Relaxed structures from a DFT study of interstitial F at the Σ5 (310)[001] symmetric tilt grain boundary in CsCl-type NiAl

They can include metastable forms and reference structures, such as a clean host or a free molecule. Learned potentials proposed many of the starting structures, and made any amorphous part.

A periodic cell (Al84FNi84), relaxed in r2SCAN with the first 24 atoms held:
169
Lattice="8.5913 0 0 0 9.056 0 0 0 26.1439" pbc="T T T"
Ni 0 1.01 0
Ni 2.864 1.01 0
Ni 5.728 1.01 0
Al 1.432 5.395 0
Al 4.296 5.395 0
Al 7.159 5.395 0
Ni 0 7.196 1.179
Ni 2.864 7.196 1.179
Ni 5.728 7.196 1.179
Al 1.432 2.71 1.275
Al 4.296 2.71 1.275
Al 7.159 2.71 1.275
Al 1.432 0.002 1.853
Al 4.296 0.002 1.853
Al 7.159 0.002 1.853
Al 1.432 0.002 24.291
Al 4.296 0.002 24.291
Al 7.159 0.002 24.291
Al 1.432 2.71 24.869
Al 4.296 2.71 24.869
Al 7.159 2.71 24.869
Ni 0 7.196 24.965
Ni 2.864 7.196 24.965
Ni 5.728 7.196 24.965
Ni 0 4.574 2.001
Ni 2.862 4.574 1.998
Ni 5.729 4.574 1.999
Al 1.431 6.344 2.908
Al 4.296 6.343 2.905
Al 7.161 6.343 2.908
Ni 0 1.772 2.963
Ni 2.864 1.77 2.96
Ni 5.727 1.77 2.96
Ni 0.001 8.179 3.74
Ni 2.865 8.175 3.73
Ni 5.728 8.175 3.73
Al 1.432 3.628 3.838
Al 4.296 3.627 3.835
Al 7.16 3.628 3.838
Al 1.435 0.896 4.725
Al 4.296 0.894 4.724
Al 7.157 0.896 4.725
Ni 0.002 5.45 4.723
Ni 2.866 5.447 4.71
Ni 5.727 5.446 4.71
Al 1.438 7.27 5.578
Al 4.296 7.27 5.578
Al 7.155 7.27 5.578
Ni 0.001 2.706 5.654
Ni 2.867 2.706 5.652
Ni 5.726 2.706 5.652
Ni 0.001 0.002 6.511
Ni 2.868 0.001 6.517
Ni 5.725 0.001 6.517
Al 1.438 4.535 6.514
Al 4.297 4.537 6.511
Al 7.156 4.535 6.514
Al 1.439 1.798 7.447
Al 7.155 1.798 7.447
Ni 0.001 6.36 7.376
Ni 2.872 6.361 7.383
Ni 5.722 6.361 7.383
Al 4.297 1.798 7.45
Ni 0.001 3.624 8.301
Ni 2.876 3.631 8.315
Ni 5.718 3.631 8.315
Al 1.442 8.167 8.311
Al 4.298 8.171 8.322
Al 7.154 8.168 8.311
Al 1.445 5.438 9.198
Al 4.298 5.434 9.214
Al 7.15 5.438 9.198
Ni 0.002 0.883 9.263
Ni 2.879 0.905 9.301
Ni 5.715 0.905 9.302
Ni 0.003 7.25 10.043
Al 1.452 2.742 10.096
Al 4.297 2.736 10.143
Al 7.143 2.742 10.097
Ni 2.88 7.27 10.095
Ni 5.717 7.27 10.095
Ni 0.003 4.553 11.006
Ni 2.868 4.503 11.071
Ni 5.728 4.503 11.071
Al 1.519 9.046 11.114
Al 7.075 9.047 11.114
Al 4.297 0.022 11.232
Al 1.434 6.362 11.816
Al 4.298 6.359 11.816
Al 7.163 6.362 11.817
Ni 2.851 1.89 11.87
Ni 5.742 1.89 11.87
Ni 0.003 2.279 11.896
F 0.001 0.314 12.211
Al 4.299 3.635 13.09
Al 1.483 3.693 13.133
Al 7.114 3.692 13.133
Ni 2.886 8.062 13.078
Ni 5.709 8.062 13.079
Ni 0.004 7.674 13.399
Ni 2.85 1.789 14.243
Ni 5.747 1.788 14.243
Ni 0.003 1.927 14.325
Al 1.518 6.252 14.405
Al 4.299 6.321 14.372
Al 7.08 6.252 14.406
Al 1.441 9.004 14.991
Al 4.298 9.01 14.966
Al 7.156 9.004 14.991
Ni 2.904 4.428 15.125
Ni 5.695 4.428 15.126
Ni 0.003 4.451 15.164
Al 4.298 2.637 15.998
Al 1.458 2.673 16.025
Al 7.139 2.673 16.025
Ni 0.004 7.212 16.056
Ni 2.897 7.243 16.11
Ni 5.7 7.243 16.111
Ni 0.003 0.857 16.845
Ni 2.869 0.832 16.853
Ni 5.727 0.832 16.854
Al 1.445 5.39 16.969
Al 4.298 5.39 16.968
Al 7.151 5.39 16.969
Ni 0.002 3.572 17.826
Ni 2.877 3.569 17.825
Ni 5.718 3.569 17.824
Al 1.425 8.127 17.835
Al 7.171 8.127 17.835
Al 4.298 8.133 17.867
Al 1.434 1.755 18.691
Al 4.297 1.751 18.695
Al 7.161 1.755 18.691
Ni 0.001 6.324 18.768
Ni 2.866 6.327 18.788
Ni 5.728 6.328 18.788
Al 1.434 4.498 19.628
Al 4.297 4.498 19.634
Al 7.16 4.498 19.628
Ni 0.002 9.028 19.639
Ni 2.854 9.027 19.642
Ni 5.739 9.028 19.642
Ni 0.001 2.677 20.483
Ni 2.865 2.674 20.485
Ni 5.729 2.674 20.485
Al 1.429 7.242 20.573
Al 4.297 7.247 20.579
Al 7.164 7.242 20.573
Al 1.43 0.876 21.426
Al 4.296 0.875 21.423
Al 7.162 0.876 21.426
Ni 0.001 5.421 21.432
Ni 2.863 5.424 21.431
Ni 5.729 5.424 21.431
Al 1.432 3.61 22.303
Al 4.296 3.61 22.303
Al 7.16 3.61 22.303
Ni 0 8.161 22.416
Ni 2.862 8.162 22.416
Ni 5.73 8.163 22.416
Ni 0 1.764 23.183
Ni 2.864 1.762 23.183
Ni 5.727 1.762 23.183
Al 1.431 6.331 23.239
Al 4.296 6.332 23.239
Al 7.16 6.331 23.239
Ni 0 4.567 24.145
Ni 2.864 4.567 24.14
Ni 5.727 4.567 24.14

A periodic cell (Al84FNi84), relaxed in r2SCAN with the first 24 atoms held:
169
Lattice="8.5913 0 0 0 9.056 0 0 0 26.1439" pbc="T T T"
Ni 0 1.01 0
Ni 2.864 1.01 0
Ni 5.728 1.01 0
Al 1.432 5.395 0
Al 4.296 5.395 0
Al 7.159 5.395 0
Ni 0 7.196 1.179
Ni 2.864 7.196 1.179
Ni 5.728 7.196 1.179
Al 1.432 2.71 1.275
Al 4.296 2.71 1.275
Al 7.159 2.71 1.275
Al 1.432 0.002 1.853
Al 4.296 0.002 1.853
Al 7.159 0.002 1.853
Al 1.432 0.002 24.291
Al 4.296 0.002 24.291
Al 7.159 0.002 24.291
Al 1.432 2.71 24.869
Al 4.296 2.71 24.869
Al 7.159 2.71 24.869
Ni 0 7.196 24.965
Ni 2.864 7.196 24.965
Ni 5.728 7.196 24.965
Ni 0 4.569 2.005
Ni 2.864 4.57 2.005
Ni 5.728 4.571 2.006
Al 1.432 6.34 2.907
Al 4.296 6.34 2.909
Al 7.16 6.34 2.909
Ni 2.864 1.765 2.967
Ni 5.727 1.767 2.971
Ni 8.59 1.765 2.967
Ni 0.001 8.172 3.732
Ni 2.865 8.172 3.732
Ni 5.729 8.172 3.734
Al 1.433 3.618 3.846
Al 4.296 3.619 3.847
Al 7.161 3.619 3.847
Al 1.433 0.886 4.735
Al 4.295 0.886 4.737
Al 7.161 0.886 4.737
Ni 0.005 5.44 4.71
Ni 2.862 5.44 4.71
Ni 5.729 5.442 4.716
Al 1.434 7.266 5.58
Al 4.295 7.264 5.583
Al 7.164 7.264 5.583
Ni 0.006 2.692 5.673
Ni 2.862 2.692 5.673
Ni 5.729 2.694 5.669
Al 1.434 4.526 6.521
Al 4.293 4.529 6.517
Al 7.166 4.529 6.517
Ni 0.007 9.047 6.535
Ni 2.861 9.047 6.535
Ni 5.729 9.044 6.534
Ni 0.012 6.357 7.382
Ni 2.856 6.357 7.382
Ni 5.729 6.357 7.38
Al 1.434 1.777 7.483
Al 4.298 1.78 7.466
Al 7.161 1.781 7.466
Ni 0.008 3.615 8.325
Ni 2.861 3.615 8.325
Ni 5.73 3.624 8.307
Al 1.435 8.156 8.346
Al 4.286 8.151 8.332
Al 7.175 8.151 8.331
Al 1.435 5.44 9.21
Al 4.296 5.436 9.193
Al 7.166 5.436 9.193
Ni 2.887 0.877 9.338
Ni 5.73 0.856 9.318
Ni 8.573 0.878 9.337
Al 4.323 2.716 10.101
Al 7.139 2.716 10.101
Ni 5.732 7.279 10.073
Al 1.435 2.711 10.15
Ni 0.01 7.289 10.159
Ni 2.861 7.289 10.161
Ni 2.88 4.487 11.015
Ni 5.732 4.455 11.042
Ni 8.582 4.485 11.016
Al 1.434 0.038 11.141
Al 4.312 9.043 11.23
Al 7.15 9.043 11.229
Ni 2.961 1.962 11.847
Ni 8.501 1.96 11.847
Al 1.435 6.283 11.808
Al 4.353 6.281 11.776
Al 7.112 6.282 11.776
Ni 5.731 1.864 11.882
F 1.445 0.107 13.07
Al 1.436 3.614 13.073
Al 4.318 3.666 13.073
Al 7.146 3.665 13.073
Ni 3.118 7.761 13.072
Ni 8.346 7.767 13.072
Ni 5.731 8.057 13.072
Ni 5.731 1.865 14.266
Ni 2.96 1.962 14.301
Ni 8.503 1.959 14.301
Al 1.436 6.283 14.338
Al 4.353 6.282 14.37
Al 7.112 6.283 14.37
Al 4.313 9.042 14.915
Al 7.15 9.043 14.916
Al 1.435 0.039 15.004
Ni 2.881 4.487 15.131
Ni 5.732 4.455 15.105
Ni 8.582 4.486 15.13
Al 1.435 2.711 15.997
Al 4.323 2.717 16.046
Al 7.139 2.716 16.045
Ni 0.011 7.289 15.987
Ni 2.861 7.289 15.986
Ni 5.732 7.277 16.075
Ni 2.889 0.877 16.808
Ni 5.731 0.856 16.827
Ni 8.573 0.878 16.81
Al 1.435 5.44 16.936
Al 4.296 5.437 16.953
Al 7.166 5.437 16.953
Ni 0.008 3.616 17.821
Ni 2.861 3.616 17.821
Ni 5.731 3.626 17.84
Al 1.435 8.156 17.799
Al 4.286 8.151 17.813
Al 7.175 8.15 17.814
Al 1.435 1.778 18.662
Al 4.299 1.781 18.679
Al 7.161 1.781 18.679
Ni 0.013 6.357 18.765
Ni 2.856 6.357 18.765
Ni 5.73 6.357 18.767
Al 1.434 4.527 19.623
Al 4.293 4.53 19.628
Al 7.166 4.53 19.628
Ni 0.007 9.048 19.61
Ni 2.861 9.047 19.61
Ni 5.729 9.044 19.61
Ni 0.005 2.693 20.471
Ni 2.862 2.693 20.471
Ni 5.729 2.696 20.475
Al 1.433 7.266 20.565
Al 4.295 7.265 20.562
Al 7.164 7.264 20.562
Al 1.433 0.888 21.409
Al 4.296 0.887 21.407
Al 7.161 0.887 21.407
Ni 0.005 5.44 21.434
Ni 2.862 5.44 21.434
Ni 5.728 5.443 21.428
Al 1.433 3.618 22.298
Al 4.296 3.62 22.297
Al 7.161 3.62 22.297
Ni 0 8.173 22.412
Ni 2.865 8.172 22.411
Ni 5.728 8.173 22.41
Ni 0 1.767 23.176
Ni 2.864 1.767 23.176
Ni 5.728 1.768 23.172
Al 1.432 6.341 23.238
Al 4.296 6.341 23.235
Al 7.16 6.34 23.235
Ni 0 4.57 24.138
Ni 2.864 4.57 24.138
Ni 5.727 4.572 24.138

A periodic cell (Al84FNi84), relaxed in r2SCAN with the first 24 atoms held:
169
Lattice="8.5913 0 0 0 9.056 0 0 0 26.1439" pbc="T T T"
Ni 0 1.01 0
Ni 2.864 1.01 0
Ni 5.728 1.01 0
Al 1.432 5.395 0
Al 4.296 5.395 0
Al 7.159 5.395 0
Ni 0 7.196 1.179
Ni 2.864 7.196 1.179
Ni 5.728 7.196 1.179
Al 1.432 2.71 1.275
Al 4.296 2.71 1.275
Al 7.159 2.71 1.275
Al 1.432 0.002 1.853
Al 4.296 0.002 1.853
Al 7.159 0.002 1.853
Al 1.432 0.002 24.291
Al 4.296 0.002 24.291
Al 7.159 0.002 24.291
Al 1.432 2.71 24.869
Al 4.296 2.71 24.869
Al 7.159 2.71 24.869
Ni 0 7.196 24.965
Ni 2.864 7.196 24.965
Ni 5.728 7.196 24.965
Ni 0 4.571 1.995
Ni 2.864 4.571 1.996
Ni 5.727 4.571 1.996
Al 1.433 6.334 2.903
Al 4.295 6.334 2.903
Al 7.16 6.334 2.903
Ni 0 1.766 2.952
Ni 2.864 1.767 2.952
Ni 5.727 1.766 2.953
Ni 0.001 8.164 3.724
Ni 2.865 8.166 3.725
Ni 5.728 8.164 3.724
Al 1.432 3.62 3.83
Al 4.297 3.62 3.83
Al 7.16 3.619 3.83
Al 1.433 0.884 4.705
Al 4.295 0.883 4.705
Al 7.16 0.883 4.705
Ni 0.002 5.429 4.711
Ni 2.865 5.427 4.716
Ni 5.728 5.43 4.711
Ni 0.002 2.686 5.636
Ni 2.865 2.692 5.636
Ni 5.728 2.686 5.636
Al 7.161 7.249 5.564
Al 1.435 7.251 5.564
Al 4.295 7.251 5.564
Al 1.429 4.506 6.513
Al 4.301 4.506 6.513
Al 7.161 4.501 6.504
Ni 0.001 9.042 6.48
Ni 2.865 9.043 6.483
Ni 5.73 9.042 6.48
Al 1.434 1.776 7.423
Al 4.297 1.776 7.423
Al 7.161 1.78 7.429
Ni 0.006 6.339 7.362
Ni 2.865 6.327 7.366
Ni 5.724 6.339 7.362
Ni 0.011 3.571 8.326
Ni 2.865 3.589 8.313
Ni 5.72 3.572 8.326
Al 1.432 8.149 8.271
Al 4.301 8.149 8.272
Al 7.162 8.155 8.272
Al 7.162 5.369 9.113
Ni 2.865 0.882 9.24
Al 1.43 5.398 9.197
Al 4.302 5.399 9.197
Ni 5.734 0.892 9.25
Ni 8.589 0.892 9.251
Ni 2.867 7.231 10.005
Ni 5.746 7.263 10.033
Ni 8.58 7.262 10.033
Al 1.45 2.68 10.131
Al 4.282 2.681 10.13
Al 7.162 2.696 10.159
Al 1.471 9.033 11.044
Al 4.261 9.034 11.044
Al 7.162 0.004 11.097
Ni 0.063 4.421 11.08
Ni 5.671 4.422 11.078
Ni 2.867 4.468 11.052
Al 7.162 6.151 11.543
Al 1.454 6.383 11.782
Al 4.281 6.382 11.781
Ni 0.037 1.797 11.886
Ni 2.866 1.813 11.889
Ni 5.696 1.798 11.885
Al 7.164 3.541 13.072
Al 1.441 3.645 13.073
Al 4.295 3.645 13.073
F 7.165 6.972 13.074
Ni 2.868 8.098 13.074
Ni 0.39 8.553 13.074
Ni 5.346 8.55 13.071
Ni 0.039 1.797 14.261
Ni 2.869 1.813 14.258
Ni 5.699 1.797 14.261
Al 1.456 6.381 14.366
Al 4.282 6.381 14.365
Al 7.164 6.149 14.603
Al 7.164 0.004 15.05
Ni 0.064 4.42 15.067
Ni 5.672 4.42 15.067
Ni 2.869 4.465 15.093
Al 1.473 9.032 15.103
Al 4.264 9.032 15.102
Al 1.452 2.679 16.016
Al 4.285 2.679 16.016
Al 7.164 2.695 15.988
Ni 2.869 7.229 16.142
Ni 5.748 7.259 16.115
Ni 8.58 7.258 16.115
Ni 0 0.89 16.896
Ni 2.868 0.881 16.906
Ni 5.736 0.89 16.896
Al 1.432 5.397 16.949
Al 4.304 5.397 16.949
Al 7.163 5.368 17.034
Ni 0.013 3.571 17.821
Ni 2.867 3.588 17.833
Ni 5.721 3.571 17.821
Al 1.433 8.147 17.874
Al 4.302 8.147 17.874
Al 7.163 8.153 17.874
Al 1.436 1.774 18.723
Al 4.298 1.775 18.723
Al 7.162 1.78 18.717
Ni 0.008 6.337 18.784
Ni 2.867 6.325 18.78
Ni 5.725 6.337 18.784
Al 1.431 4.506 19.633
Al 4.302 4.506 19.633
Al 7.162 4.5 19.642
Ni 0.002 9.042 19.666
Ni 2.866 9.041 19.663
Ni 5.731 9.041 19.666
Ni 0.003 2.685 20.508
Ni 2.866 2.692 20.508
Ni 5.729 2.685 20.509
Al 1.436 7.25 20.581
Al 4.296 7.249 20.581
Al 7.161 7.248 20.581
Al 1.435 0.883 21.44
Al 4.296 0.883 21.44
Al 7.16 0.883 21.44
Ni 0.002 5.429 21.434
Ni 2.865 5.427 21.429
Ni 5.729 5.429 21.434
Al 1.432 3.619 22.314
Al 4.298 3.619 22.314
Al 7.16 3.619 22.314
Ni 0.001 8.164 22.42
Ni 2.865 8.166 22.419
Ni 5.728 8.164 22.419
Ni 0 1.767 23.192
Ni 2.864 1.768 23.193
Ni 5.728 1.767 23.191
Al 1.433 6.334 23.241
Al 4.295 6.334 23.241
Al 7.16 6.333 23.241
Ni 0.001 4.571 24.149
Ni 2.864 4.571 24.148
Ni 5.728 4.571 24.149

A periodic cell (Al84FNi84), relaxed in r2SCAN with the first 24 atoms held:
169
Lattice="8.5913 0 0 0 9.056 0 0 0 26.1439" pbc="T T T"
Ni 0 1.01 0
Ni 2.864 1.01 0
Ni 5.728 1.01 0
Al 1.432 5.395 0
Al 4.296 5.395 0
Al 7.159 5.395 0
Ni 0 7.196 1.179
Ni 2.864 7.196 1.179
Ni 5.728 7.196 1.179
Al 1.432 2.71 1.275
Al 4.296 2.71 1.275
Al 7.159 2.71 1.275
Al 1.432 0.002 1.853
Al 4.296 0.002 1.853
Al 7.159 0.002 1.853
Al 1.432 0.002 24.291
Al 4.296 0.002 24.291
Al 7.159 0.002 24.291
Al 1.432 2.71 24.869
Al 4.296 2.71 24.869
Al 7.159 2.71 24.869
Ni 0 7.196 24.965
Ni 2.864 7.196 24.965
Ni 5.728 7.196 24.965
Ni -0.001 4.57 2.006
Ni 2.864 4.569 2.004
Ni 5.726 4.569 2.004
Al 1.433 6.337 2.907
Al 4.296 6.338 2.907
Al 7.159 6.337 2.907
Ni 0 1.768 2.964
Ni 2.862 1.767 2.961
Ni 5.728 1.767 2.961
Ni 0.001 8.169 3.727
Ni 2.864 8.173 3.726
Ni 5.729 8.173 3.726
Al 1.432 3.618 3.844
Al 4.296 3.616 3.845
Al 7.16 3.619 3.844
Al 1.429 0.886 4.725
Al 4.296 0.888 4.723
Al 7.163 0.886 4.725
Ni 0.001 5.438 4.713
Ni 2.867 5.434 4.718
Ni 5.726 5.433 4.718
Al 1.435 7.26 5.571
Al 4.297 7.265 5.566
Al 7.159 7.26 5.571
Ni 0.001 2.69 5.669
Ni 2.861 2.686 5.666
Ni 5.733 2.686 5.666
Al 1.435 4.517 6.518
Al 4.297 4.509 6.524
Al 7.159 4.517 6.518
Ni 0.002 9.042 6.521
Ni 2.859 9.051 6.508
Ni 5.736 9.051 6.509
Ni 0.002 6.351 7.358
Ni 2.878 6.351 7.363
Ni 5.717 6.351 7.363
Al 1.427 1.774 7.472
Al 4.298 1.774 7.458
Al 7.169 1.774 7.472
Ni 0.002 3.601 8.315
Ni 2.861 3.58 8.331
Ni 5.735 3.58 8.332
Al 1.434 8.15 8.309
Al 7.162 8.15 8.31
Al 4.298 8.168 8.287
Al 1.471 5.435 9.162
Al 4.299 5.403 9.199
Al 7.125 5.435 9.162
Ni 0.003 0.842 9.327
Ni 2.861 0.879 9.309
Ni 5.734 0.88 9.309
Ni 2.901 7.275 10.044
Ni 5.697 7.276 10.044
Al 4.299 2.7 10.135
Ni 0.004 7.245 10.084
Al 1.412 2.699 10.176
Al 7.184 2.698 10.176
Ni 0.002 4.615 10.802
Ni 2.87 4.459 11.075
Ni 5.729 4.458 11.076
Al 1.449 9.005 11.179
Al 4.299 9.008 11.159
Al 7.148 9.005 11.178
Al 4.299 6.336 11.789
Al 1.498 6.372 11.768
Al 7.1 6.372 11.768
Ni 0.003 1.708 11.896
Ni 2.9 1.793 11.872
Ni 5.697 1.793 11.873
Al 1.595 3.458 13.074
Al 7.008 3.458 13.074
Al 4.301 3.641 13.073
F 0.007 4.381 13.07
Ni 0.004 7.929 13.074
Ni 2.905 8.084 13.073
Ni 5.694 8.083 13.073
Ni 0.004 1.706 14.247
Ni 2.902 1.791 14.273
Ni 5.699 1.791 14.274
Al 4.301 6.335 14.358
Al 1.499 6.37 14.379
Al 7.101 6.371 14.379
Al 1.45 9.004 14.968
Al 4.3 9.007 14.988
Al 7.149 9.004 14.969
Ni 2.871 4.457 15.071
Ni 5.731 4.457 15.071
Ni 0.001 4.614 15.344
Al 1.413 2.697 15.969
Al 4.3 2.698 16.011
Al 7.186 2.696 15.969
Ni 0.005 7.242 16.064
Ni 2.901 7.273 16.104
Ni 5.698 7.273 16.104
Ni 0.004 0.841 16.82
Ni 2.863 0.878 16.837
Ni 5.736 0.878 16.838
Al 4.299 5.402 16.947
Al 1.472 5.433 16.983
Al 7.126 5.433 16.985
Ni 0.003 3.599 17.83
Ni 2.862 3.579 17.814
Ni 5.735 3.579 17.814
Al 1.435 8.148 17.836
Al 7.163 8.148 17.836
Al 4.299 8.166 17.859
Al 1.427 1.773 18.674
Al 4.298 1.774 18.687
Al 7.17 1.773 18.674
Ni 0.003 6.349 18.788
Ni 2.878 6.349 18.783
Ni 5.718 6.349 18.783
Al 1.436 4.515 19.628
Al 4.298 4.507 19.621
Al 7.16 4.515 19.627
Ni 0.002 9.041 19.626
Ni 2.86 9.05 19.636
Ni 5.736 9.05 19.636
Ni 0.002 2.69 20.476
Ni 2.862 2.686 20.478
Ni 5.733 2.685 20.478
Al 1.436 7.259 20.574
Al 4.297 7.265 20.579
Al 7.159 7.259 20.574
Al 1.43 0.886 21.42
Al 4.297 0.888 21.422
Al 7.163 0.886 21.42
Ni 0.001 5.436 21.432
Ni 2.868 5.433 21.426
Ni 5.726 5.433 21.426
Al 1.433 3.618 22.3
Al 4.297 3.615 22.299
Al 7.16 3.618 22.3
Ni 0 8.169 22.417
Ni 2.864 8.172 22.418
Ni 5.729 8.172 22.418
Ni 0 1.769 23.179
Ni 2.863 1.768 23.183
Ni 5.729 1.768 23.182
Al 1.434 6.337 23.238
Al 4.296 6.338 23.237
Al 7.159 6.337 23.237
Ni 0.001 4.57 24.138
Ni 2.865 4.569 24.14
Ni 5.727 4.569 24.14

A periodic cell (Al84FNi84), relaxed in r2SCAN with the first 24 atoms held:
169
Lattice="8.5913 0 0 0 9.056 0 0 0 26.1439" pbc="T T T"
Ni 0 1.01 0
Ni 2.864 1.01 0
Ni 5.728 1.01 0
Al 1.432 5.395 0
Al 4.296 5.395 0
Al 7.159 5.395 0
Ni 0 7.196 1.179
Ni 2.864 7.196 1.179
Ni 5.728 7.196 1.179
Al 1.432 2.71 1.275
Al 4.296 2.71 1.275
Al 7.159 2.71 1.275
Al 1.432 0.002 1.853
Al 4.296 0.002 1.853
Al 7.159 0.002 1.853
Al 1.432 0.002 24.291
Al 4.296 0.002 24.291
Al 7.159 0.002 24.291
Al 1.432 2.71 24.869
Al 4.296 2.71 24.869
Al 7.159 2.71 24.869
Ni 0 7.196 24.965
Ni 2.864 7.196 24.965
Ni 5.728 7.196 24.965
Ni 0 4.57 2.002
Ni 2.864 4.57 2.003
Ni 5.728 4.57 2.004
Al 1.432 6.338 2.906
Al 4.296 6.338 2.908
Al 7.16 6.338 2.908
Ni -0.001 1.766 2.961
Ni 2.864 1.766 2.961
Ni 5.727 1.767 2.963
Ni 0.001 8.17 3.732
Ni 2.865 8.17 3.732
Ni 5.729 8.17 3.733
Al 1.433 3.618 3.842
Al 4.295 3.618 3.843
Al 7.162 3.618 3.843
Al 1.433 0.886 4.725
Al 4.296 0.886 4.726
Al 7.16 0.887 4.726
Ni 0.004 5.437 4.716
Ni 2.863 5.437 4.715
Ni 5.729 5.435 4.716
Al 1.433 7.26 5.576
Al 4.297 7.258 5.577
Al 7.161 7.258 5.577
Ni 0.006 2.689 5.663
Ni 2.862 2.689 5.663
Ni 5.729 2.694 5.662
Al 1.434 4.517 6.52
Al 4.29 4.519 6.517
Al 7.168 4.519 6.517
Ni 0.004 9.045 6.513
Ni 2.864 9.045 6.514
Ni 5.729 9.045 6.518
Ni 0.008 6.348 7.377
Ni 2.86 6.348 7.378
Ni 5.729 6.338 7.376
Al 1.434 1.774 7.47
Al 4.295 1.778 7.455
Al 7.164 1.778 7.455
Ni 0.011 3.599 8.329
Ni 2.856 3.599 8.329
Ni 5.73 3.616 8.306
Al 4.299 8.146 8.306
Al 7.162 8.146 8.306
Al 1.435 8.159 8.315
Al 1.435 5.415 9.206
Al 4.291 5.416 9.198
Al 7.17 5.416 9.198
Ni 2.878 0.868 9.312
Ni 5.731 0.861 9.281
Ni 8.581 0.868 9.312
Al 4.324 2.72 10.103
Al 7.137 2.72 10.103
Ni 5.731 7.236 10.068
Ni 0.002 7.259 10.068
Ni 2.869 7.259 10.067
Al 1.435 2.673 10.166
Ni 5.731 4.496 11.042
Ni 0.019 4.465 11.051
Ni 2.852 4.466 11.052
Al 1.435 9.049 11.176
Al 4.336 8.991 11.157
Al 7.125 8.991 11.158
Ni 3.117 1.783 11.848
Ni 8.345 1.785 11.849
Al 4.289 6.334 11.793
Al 7.174 6.334 11.793
Al 1.436 6.401 11.785
Ni 5.731 1.849 11.875
F 1.437 2.209 13.07
Al 4.333 3.684 13.073
Al 7.131 3.684 13.073
Al 1.436 4.018 13.074
Ni 5.731 8.021 13.072
Ni 2.885 8.086 13.072
Ni 8.579 8.086 13.071
Ni 3.116 1.788 14.3
Ni 8.348 1.788 14.302
Ni 5.732 1.851 14.273
Al 4.289 6.335 14.353
Al 7.175 6.336 14.353
Al 1.436 6.402 14.361
Al 4.336 8.993 14.986
Al 7.126 8.993 14.986
Al 1.435 9.051 14.969
Ni 0.019 4.467 15.095
Ni 2.853 4.468 15.096
Ni 5.732 4.498 15.105
Al 1.435 2.674 15.981
Al 4.325 2.721 16.044
Al 7.137 2.722 16.044
Ni 5.731 7.237 16.078
Ni 0.003 7.259 16.079
Ni 2.869 7.26 16.079
Ni 2.88 0.868 16.835
Ni 8.581 0.869 16.835
Ni 5.731 0.861 16.864
Al 1.435 5.416 16.94
Al 4.291 5.417 16.948
Al 7.17 5.417 16.948
Ni 0.012 3.601 17.818
Ni 2.857 3.6 17.817
Ni 5.73 3.618 17.841
Al 4.299 8.147 17.839
Al 7.162 8.147 17.839
Al 1.435 8.16 17.83
Al 1.434 1.775 18.675
Al 4.296 1.779 18.69
Al 7.165 1.779 18.691
Ni 0.008 6.348 18.768
Ni 2.86 6.349 18.768
Ni 5.73 6.338 18.77
Al 1.434 4.518 19.625
Al 4.29 4.52 19.629
Al 7.169 4.521 19.629
Ni 0.004 9.045 19.632
Ni 2.864 9.046 19.631
Ni 5.73 9.046 19.627
Ni 0.006 2.69 20.482
Ni 2.862 2.69 20.482
Ni 5.729 2.696 20.483
Al 1.433 7.26 20.569
Al 4.297 7.259 20.567
Al 7.161 7.258 20.567
Al 1.433 0.887 21.42
Al 4.297 0.887 21.418
Al 7.16 0.887 21.418
Ni 0.003 5.438 21.429
Ni 2.863 5.438 21.428
Ni 5.729 5.435 21.428
Al 1.433 3.62 22.303
Al 4.295 3.62 22.302
Al 7.162 3.62 22.302
Ni 0.001 8.171 22.412
Ni 2.865 8.171 22.413
Ni 5.728 8.171 22.412
Ni 0 1.767 23.181
Ni 2.864 1.767 23.181
Ni 5.728 1.769 23.18
Al 1.432 6.338 23.238
Al 4.296 6.339 23.236
Al 7.159 6.338 23.236
Ni 0 4.571 24.143
Ni 2.864 4.571 24.142
Ni 5.727 4.571 24.14
